Relaxed surfaces of Ge2Ga23P11As12 (P3m1)

Miller indices refer to the conventional cell with roughly a = 7.9 Å, c = 19.4 Å. A slab's termination, or an adsorbate's site, needn't be the most stable one. Unless it was free, the lattice is the bulk crystal's, which may come from another functional.

A (11-20) slab (36 As, 69 Ga, 6 Ge and 33 P atoms), relaxed in r2SCAN with the first 48 atoms held:
144
Lattice="13.6474 0 0 0 19.3097 0 0 0 23.8202" pbc="T T F"
Ga 10.254 0.052 10.91
P 3.41 2.388 10.938
P 10.234 2.388 10.944
Ga 5.684 3.15 10.946
Ga 12.507 3.15 10.936
As 5.692 5.569 10.931
Ga 1.134 6.464 10.946
Ga 7.958 6.464 10.935
P 1.144 8.821 10.929
Ga 3.414 9.533 10.944
Ga 10.237 9.533 10.938
As 3.398 12.022 10.917
Ga 5.682 12.824 10.948
Ga 12.506 12.824 10.933
P 5.685 15.219 10.943
P 12.509 15.219 10.939
Ga 7.951 15.958 10.923
As 1.145 18.448 10.928
Ga 3.43 0.052 10.972
As 12.516 5.569 10.951
P 7.968 8.821 10.953
As 10.222 12.022 10.965
Ga 1.127 15.958 10.959
As 7.969 18.448 10.954
Ge 0 0.001 12.911
Ga 6.788 0.052 12.911
P 0 2.335 12.911
P 6.827 2.388 12.911
Ga 2.28 3.15 12.911
Ga 9.098 3.177 12.911
As 2.263 5.569 12.911
As 9.098 5.609 12.911
Ga 4.549 6.423 12.911
Ga 11.379 6.464 12.911
Ge 4.549 8.814 12.911
P 11.359 8.821 12.911
Ga 0 9.527 12.911
Ga 6.82 9.533 12.911
As 0 12.003 12.911
As 6.851 12.022 12.911
Ga 2.284 12.824 12.911
Ga 9.098 12.91 12.911
P 2.277 15.219 12.911
P 9.098 15.298 12.911
Ga 4.549 15.964 12.911
Ga 11.393 15.958 12.911
As 4.549 18.436 12.911
As 11.358 18.448 12.911
As 5.559 5.646 6.718
As 12.408 5.625 6.66
As 3.274 12.099 6.725
As 10.04 12.158 6.687
As 1.01 18.543 6.752
As 7.794 18.548 6.809
P 3.309 2.468 6.9
P 10.153 2.465 6.897
P 1.1 8.887 6.86
P 7.778 8.909 6.858
P 5.586 15.307 6.913
P 12.412 15.323 6.917
Ga 3.102 0.235 7.391
Ga 9.945 0.242 7.426
Ga 12.249 3.378 7.444
Ga 0.838 6.645 7.363
Ga 7.656 6.66 7.379
Ga 9.888 9.801 7.39
Ga 5.375 13.03 7.412
Ga 12.17 13.04 7.391
Ga 5.377 3.367 7.468
Ga 3.147 9.772 7.453
Ga 0.82 16.239 7.501
Ga 7.638 16.187 7.523
Ga 11.422 6.374 8.843
Ga 0.02 0.012 8.875
Ga 2.281 3.145 8.945
Ga 9.121 3.117 8.935
Ga 4.591 6.414 8.876
Ge 11.4 8.78 8.929
Ga 0.035 9.532 8.909
Ga 6.844 9.522 8.948
As 0.042 12.005 8.943
Ga 9.154 12.815 8.886
Ga 2.316 12.87 8.876
Ge 6.837 19.287 8.931
P 6.844 2.325 9.006
P 0.026 2.364 9.01
As 2.294 5.585 8.966
As 9.11 5.552 8.952
P 4.581 8.781 8.985
As 6.857 11.986 8.972
P 9.133 15.203 9.006
P 2.307 15.256 9.007
Ga 4.585 15.953 8.957
Ga 11.395 15.966 8.95
As 4.552 18.434 8.981
As 11.398 18.429 8.962
P 3.442 2.357 14.845
P 10.253 2.356 14.843
P 5.719 15.22 14.846
P 12.537 15.219 14.85
As 7.969 18.461 14.84
Ga 3.492 0.003 14.947
Ga 5.707 3.098 14.913
Ga 12.516 3.117 14.921
As 5.716 5.543 14.896
As 12.524 5.563 14.886
P 1.162 8.81 14.88
P 8.025 8.789 14.853
Ga 3.445 9.536 14.947
As 3.436 12.015 14.92
As 10.27 11.994 14.874
Ga 1.147 15.981 14.874
Ga 7.971 16.004 14.904
As 1.161 18.456 14.883
Ga 10.262 0 14.991
Ga 1.172 6.43 14.989
Ga 7.998 6.419 14.983
Ga 10.302 9.509 14.976
Ga 5.735 12.832 14.957
Ga 12.56 12.834 14.969
Ga 4.26 16.273 16.337
Ga 8.761 3.321 16.377
Ga 1.984 3.394 16.368
Ga 6.529 9.775 16.356
Ga 8.788 13.056 16.423
Ga 1.993 13.162 16.44
Ga 11.053 16.233 16.351
Ga 13.297 0.231 16.453
Ga 4.262 6.65 16.459
Ga 13.462 9.888 16.48
Ga 11.022 6.495 16.565
Ge 6.767 0.035 16.778
P 6.717 2.355 16.929
P 13.562 2.465 16.949
P 8.993 15.326 16.926
P 2.181 15.425 16.926
P 4.476 8.886 17.015
As 2.152 5.674 17.14
Ge 11.39 8.812 17.098
As 6.693 12.091 17.114
As 13.556 12.212 17.148
As 11.218 18.533 17.131
As 4.458 18.567 17.091
As 8.885 5.583 17.155

A (01-14) slab (36 As, 69 Ga, 6 Ge and 33 P atoms), relaxed in r2SCAN with the first 48 atoms held:
144
Lattice="7.8793 0 0 0 33.4346 0 0 0 23.9368" pbc="T T F"
Ga 0 5.585 10.915
Ga 3.94 16.74 10.911
Ga 0 27.923 10.919
Ge 3.94 27.864 10.94
As 1.96 4.14 10.989
As 5.919 4.14 10.989
Ga 3.94 5.567 10.952
P 1.958 9.731 10.961
P 5.921 9.731 10.961
Ga 0 11.079 11.042
Ga 3.94 11.073 11.045
As 1.994 15.31 10.987
As 5.886 15.31 10.987
Ga 0 16.683 10.976
P 1.972 20.86 10.997
P 5.907 20.86 10.997
Ga 0 22.198 11.038
Ga 3.94 22.218 11.045
As 1.957 26.432 10.983
As 5.923 26.432 10.983
P 1.973 32.03 10.962
P 5.907 32.03 10.962
Ga 0 33.392 10.993
Ga 3.94 33.413 10.974
P 3.94 1.377 12.93
As 0 6.953 12.93
Ga 1.975 8.378 12.891
Ga 5.904 8.378 12.891
Ge 0 12.518 12.941
P 3.94 12.533 12.943
As 3.94 18.062 12.933
P 0 23.69 12.902
Ga 1.939 30.665 12.858
Ga 5.941 30.665 12.858
P 0 1.349 12.975
Ga 1.975 2.75 12.968
Ga 5.905 2.75 12.968
As 3.94 6.939 12.969
Ga 1.967 13.86 13.01
Ga 5.912 13.86 13.01
As 0 18.074 12.964
Ga 1.978 19.48 12.954
Ga 5.902 19.48 12.954
P 3.94 23.643 12.965
Ga 1.988 25.008 13.026
Ga 5.892 25.008 13.026
As 0 29.216 12.968
As 3.94 29.236 12.966
As 1.95 9.501 6.76
As 5.93 9.501 6.76
As 1.892 20.663 6.81
As 5.988 20.663 6.81
As 1.977 31.741 6.778
As 5.902 31.741 6.778
P 1.943 4.011 6.883
P 5.936 4.011 6.883
P 1.972 15.289 6.943
P 5.908 15.289 6.943
Ge 0 22.258 6.896
P 1.964 26.41 6.92
P 5.915 26.41 6.92
Ga 3.94 10.695 7.415
Ga 0 10.751 7.389
Ga 3.94 21.783 7.365
Ga 0 32.964 7.443
Ga 3.94 32.982 7.428
Ga 0 5.184 7.51
Ga 3.94 5.163 7.452
Ga 3.94 16.39 7.55
Ga 0 27.505 7.532
Ga 3.94 27.472 7.528
Ga 0 16.382 7.556
Ga 1.962 2.83 8.894
Ga 5.917 2.83 8.894
Ga 1.97 13.96 8.917
Ga 5.909 13.96 8.917
Ga 1.968 25.045 8.87
Ga 5.912 25.045 8.87
As 0 1.362 9.006
As 3.94 1.379 8.979
P 0 6.988 9.01
Ge 3.94 6.972 8.98
Ga 1.962 8.373 8.974
Ga 5.917 8.373 8.974
As 0 12.515 8.999
As 3.94 12.506 9.008
P 3.94 18.2 9.027
Ga 1.943 19.518 9.005
Ga 5.936 19.518 9.005
As 0 23.611 9.003
As 3.94 23.625 8.983
P 0 29.304 9.03
Ga 1.961 30.657 8.992
Ga 5.918 30.657 8.992
P 0 18.154 9.08
P 3.94 29.28 9.061
Ge 0 0.04 14.927
P 1.969 4.188 14.865
P 5.91 4.188 14.865
As 1.966 9.755 14.944
As 5.913 9.755 14.944
P 2 15.331 14.887
P 5.88 15.331 14.887
Ga 0 22.373 14.944
P 1.967 26.444 14.921
P 5.912 26.444 14.921
As 2 32.058 14.904
As 5.879 32.058 14.904
Ga 3.94 0.169 14.96
Ga 0 5.564 14.954
Ga 3.94 5.563 14.99
Ga 0 11.248 15.022
Ga 3.94 11.228 14.959
Ga 0 16.629 15
As 1.949 20.912 14.952
As 5.931 20.912 14.952
Ga 3.94 22.312 14.999
Ga 0 27.774 14.997
Ga 3.94 27.752 14.991
Ga 3.94 16.731 15.098
Ga 1.997 2.501 16.413
Ga 5.882 2.501 16.413
Ga 1.99 7.866 16.432
Ga 5.89 7.866 16.432
Ga 1.947 30.167 16.429
Ga 5.933 30.167 16.429
Ga 1.959 13.621 16.461
Ga 5.921 13.621 16.461
Ga 1.919 19.032 16.545
Ga 5.961 19.032 16.545
Ga 1.972 24.724 16.511
Ga 5.907 24.724 16.511
P 0 6.727 16.998
P 0 17.867 17.024
P 0 29.043 17.021
P 3.94 29.079 16.961
As 0 1.232 17.052
P 3.94 6.7 17.052
As 3.94 12.417 17.127
As 3.94 1.283 17.158
As 0 12.438 17.217
As 3.94 23.549 17.177
As 0 23.55 17.159
Ge 3.94 17.957 17.274

A (01-13) slab (36 As, 69 Ga, 6 Ge and 33 P atoms), relaxed in r2SCAN with the first 52 atoms held:
144
Lattice="7.8793 0 0 -3.9397 28.1413 0 0 0 27.4885" pbc="T T F"
Ga -1.988 25.022 11.154
Ga 1.988 25.022 11.154
As 0 1.075 11.687
As 3.94 1.055 11.686
P -1.982 15.148 11.652
P 1.982 15.148 11.652
Ga 2.001 2.505 11.78
Ga 5.878 2.505 11.78
Ga 0 16.465 11.924
Ga 3.94 16.471 11.922
P 0 6.6 12.432
P 3.94 6.566 12.473
As -1.946 20.669 12.459
As 1.946 20.669 12.459
Ga 3.94 22.03 12.641
Ga 0 22.095 12.584
Ga 1.965 7.955 12.662
Ga 5.914 7.955 12.662
As 0 12.102 13.25
As 3.94 12.122 13.213
P -1.968 26.162 13.246
P 1.968 26.162 13.246
Ga 1.965 13.538 13.373
Ga 5.915 13.538 13.373
Ga 0 27.5 13.484
Ga 3.94 27.481 13.474
As 1.957 3.54 14.013
As 5.923 3.54 14.013
P 0 17.645 14.007
Ge 3.94 17.63 14.003
Ga 0 5.026 14.158
Ge 3.94 4.964 14.171
Ga -1.973 18.95 14.259
Ga 1.973 18.95 14.259
P 1.973 9.086 14.776
P 5.907 9.086 14.776
As 0 23.121 14.772
As 3.94 23.128 14.804
Ga 0 10.431 14.998
Ga 3.94 10.453 14.982
Ga -1.962 24.521 14.991
Ga 1.962 24.521 14.991
P 0 0.557 15.529
P 3.94 0.501 15.585
As -1.96 14.572 15.579
As 1.96 14.572 15.579
Ga 0 16.013 15.708
Ga 3.94 15.99 15.742
Ga 1.988 1.844 15.836
Ga 5.892 1.844 15.836
P -1.958 20.112 16.334
P 1.958 20.112 16.334
As 3.94 23.981 6.707
As 0 24.047 6.757
P 1.996 10.078 6.939
P 5.883 10.078 6.939
As -1.99 15.536 7.477
As 1.99 15.536 7.477
Ga -2.002 25.089 7.485
Ga 2.002 25.089 7.485
Ga 0 11.056 7.6
P 3.94 1.648 7.651
Ga 3.94 11.098 7.683
P 0 1.596 7.752
As 0 6.932 8.22
As 3.94 6.929 8.262
Ga 0 16.623 8.32
Ga 3.94 16.678 8.303
Ga 2.001 2.663 8.465
Ga 5.878 2.663 8.465
P -1.965 21.201 8.464
P 1.965 21.201 8.464
Ga 1.967 8.357 8.596
Ga 5.913 8.357 8.596
Ga 0 22.478 8.753
Ga 3.94 22.461 8.759
As -1.96 26.727 9.319
As 1.96 26.727 9.319
Ga 3.94 0.071 9.414
Ge 0 12.68 9.393
P 3.94 12.692 9.403
Ge 0 0.003 9.46
Ga 1.995 14.083 9.473
Ga 5.885 14.083 9.473
As 0 18.19 10.148
As 3.94 18.202 10.14
P 1.964 4.217 10.181
P 5.915 4.217 10.181
Ga 0 5.62 10.223
Ga 3.94 5.581 10.238
Ga -1.969 19.672 10.188
Ga 1.969 19.672 10.188
As 1.985 9.524 10.832
As 5.894 9.524 10.832
P 0 23.744 10.874
P 3.94 23.691 10.909
Ga 0 10.942 11.07
Ga 3.94 10.977 11.056
As 0 6.02 16.375
As 3.94 6.043 16.375
Ga 1.934 7.495 16.475
Ga 5.946 7.495 16.475
Ga 3.94 21.386 16.497
Ga 0 21.46 16.593
P 0 11.454 17.147
P 3.94 11.607 17.086
As -1.996 25.729 17.143
As 1.996 25.729 17.143
Ga 1.902 12.891 17.358
Ga 5.977 12.891 17.358
Ga 0 27.107 17.433
Ga 3.94 27.176 17.377
P 1.966 3.013 17.904
P 5.913 3.013 17.904
As 0 17.113 17.918
As 3.94 17.092 17.95
Ga 0 4.336 18.179
Ga 3.94 4.314 18.16
Ga -1.978 18.53 18.152
Ga 1.978 18.53 18.152
Ga 3.94 9.76 18.433
Ga -1.978 23.767 18.513
Ga 1.978 23.767 18.513
As 1.863 8.616 18.725
As 6.016 8.616 18.725
P 3.94 22.55 18.678
Ge 0 22.572 18.901
Ga 0 15.027 19.143
Ga 3.94 15.012 19.146
Ga 1.975 1.118 19.25
Ga 5.905 1.118 19.25
Ge 0 10.307 19.263
P 1.962 13.813 19.544
P 5.917 13.813 19.544
As 3.94 27.987 19.729
As 0 27.985 19.762
Ga 1.969 6.501 19.895
Ga 5.911 6.501 19.895
Ga 3.94 20.6 20.023
Ga 0 20.533 20.12
P 0 5.314 20.34
P 3.94 5.319 20.305
As -2.002 19.293 20.531
As 2.002 19.293 20.531

A (11-21) slab (36 As, 69 Ga, 6 Ge and 33 P atoms), relaxed in r2SCAN with the first 56 atoms held:
144
Lattice="13.6474 0 0 6.8237 19.7075 0 0 0 25.5161" pbc="T T F"
Ge 11.373 7.849 10.682
P 4.536 7.855 10.683
As 7.969 17.685 10.665
As 14.792 17.679 10.691
Ga 6.824 8.547 10.825
Ga 13.644 8.553 10.826
Ga 17.077 18.583 10.83
Ga 10.254 18.571 10.891
P 3.41 1.159 11.325
P 10.234 1.158 11.331
As 6.824 10.973 11.32
As 13.675 10.992 11.323
Ga 5.684 1.904 11.485
Ga 12.507 1.906 11.475
Ga 9.107 11.777 11.484
Ga 15.922 11.861 11.501
As 5.692 4.277 11.954
As 12.516 4.273 11.973
P 9.101 14.124 11.962
P 15.922 14.202 11.978
Ga 7.958 5.153 12.137
Ga 14.782 5.151 12.147
Ga 18.217 14.849 12.11
Ga 11.373 14.854 12.111
P 7.968 7.459 12.625
P 14.792 7.464 12.602
As 11.373 17.276 12.606
As 18.181 17.288 12.608
Ga 3.414 8.158 12.759
Ga 10.237 8.16 12.753
Ge 6.824 18.133 12.78
Ga 13.612 18.183 12.791
P 13.647 0.713 13.247
As 17.045 10.603 13.23
P 6.827 0.765 13.258
As 10.222 10.593 13.277
Ga 2.28 1.511 13.41
Ga 9.098 1.538 13.415
Ga 5.682 11.382 13.421
Ga 12.506 11.385 13.406
As 2.263 3.881 13.893
As 9.098 3.921 13.902
P 5.685 13.73 13.895
P 12.509 13.731 13.891
Ga 7.951 14.458 14.023
Ga 4.549 4.718 14.064
Ga 11.379 4.758 14.072
Ga 14.774 14.451 14.058
Ge 4.549 7.061 14.542
P 11.359 7.067 14.544
As 14.792 16.897 14.525
As 7.969 16.892 14.551
Ga 6.82 7.765 14.686
Ga 13.647 7.759 14.685
Ga 10.254 17.796 14.69
Ga 17.077 17.783 14.751
As 6.749 11.758 7.239
As 13.612 11.618 7.294
P 3.228 1.95 7.427
P 10.065 2.025 7.423
As 5.487 5.113 7.843
As 12.335 5.16 7.778
Ga 9.509 19.416 7.804
Ga 16.505 19.493 7.832
P 15.792 15.043 8.011
P 8.95 15.101 8.026
Ga 5.316 2.709 8.148
Ga 12.178 2.793 8.111
Ga 15.527 12.723 8.059
Ga 8.686 12.778 8.055
P 7.68 8.322 8.602
P 14.623 8.334 8.616
As 11.419 18.083 8.644
As 18.329 18.068 8.619
Ga 7.574 5.992 8.677
Ga 14.414 6.009 8.659
Ge 13.989 18.914 8.687
Ga 7.108 18.983 8.747
Ga 11.031 15.677 8.79
Ga 17.869 15.66 8.757
Ga 9.799 8.961 9.277
Ga 16.688 8.994 9.326
As 10.222 11.38 9.3
P 6.835 1.447 9.444
P 13.641 1.533 9.436
As 17.091 11.392 9.357
Ga 5.798 12.139 9.414
Ga 12.588 12.117 9.424
Ga 2.244 2.338 9.546
Ga 9.055 2.324 9.555
As 2.276 4.721 10.033
As 9.103 4.697 10.023
Ga 4.578 5.535 10.121
Ga 11.42 5.506 10.09
P 5.723 14.47 10.063
P 12.54 14.457 10.054
Ga 7.985 15.257 10.192
Ga 14.798 15.273 10.163
P 10.268 0.389 15.148
P 3.439 0.39 15.163
As 6.886 10.184 15.232
As 13.689 10.176 15.219
Ga 5.746 1.023 15.396
Ga 12.549 1.051 15.397
Ga 16.008 10.926 15.44
Ga 9.18 10.995 15.455
P 9.187 13.337 15.72
P 16.023 13.278 15.698
As 5.738 3.452 15.836
As 12.523 3.486 15.836
Ga 14.829 4.295 16.05
Ga 11.393 14.238 15.972
Ga 18.208 14.185 15.968
Ga 8.057 4.273 16.086
P 8.189 6.684 16.36
P 14.86 6.658 16.427
Ga 3.479 7.638 16.658
As 17.93 16.529 16.677
As 11.071 16.574 16.7
Ge 13.783 17.354 16.718
Ga 10.511 7.6 16.768
Ga 6.974 17.448 16.796
Ga 1.949 1.036 16.87
Ga 8.81 1.036 16.868
Ga 5.417 11.034 16.959
Ga 12.281 11.091 16.964
P 13.614 19.656 17.23
P 13.547 0.032 17.263
Ga 14.659 14.166 17.339
As 10.191 9.971 17.439
Ga 7.756 14.156 17.359
Ga 4.205 4.164 17.546
As 16.958 9.961 17.492
Ga 6.376 6.555 17.644
Ga 11.112 4.259 17.671
P 5.68 13.182 17.825
P 12.559 13.245 17.825
Ga 13.14 6.564 17.949
As 2.104 3.142 18.054
As 8.985 3.128 18.057
As 15.667 16.321 18.078
As 8.672 16.256 18.155
P 4.402 6.277 18.568
Ge 11.07 6.371 19.002
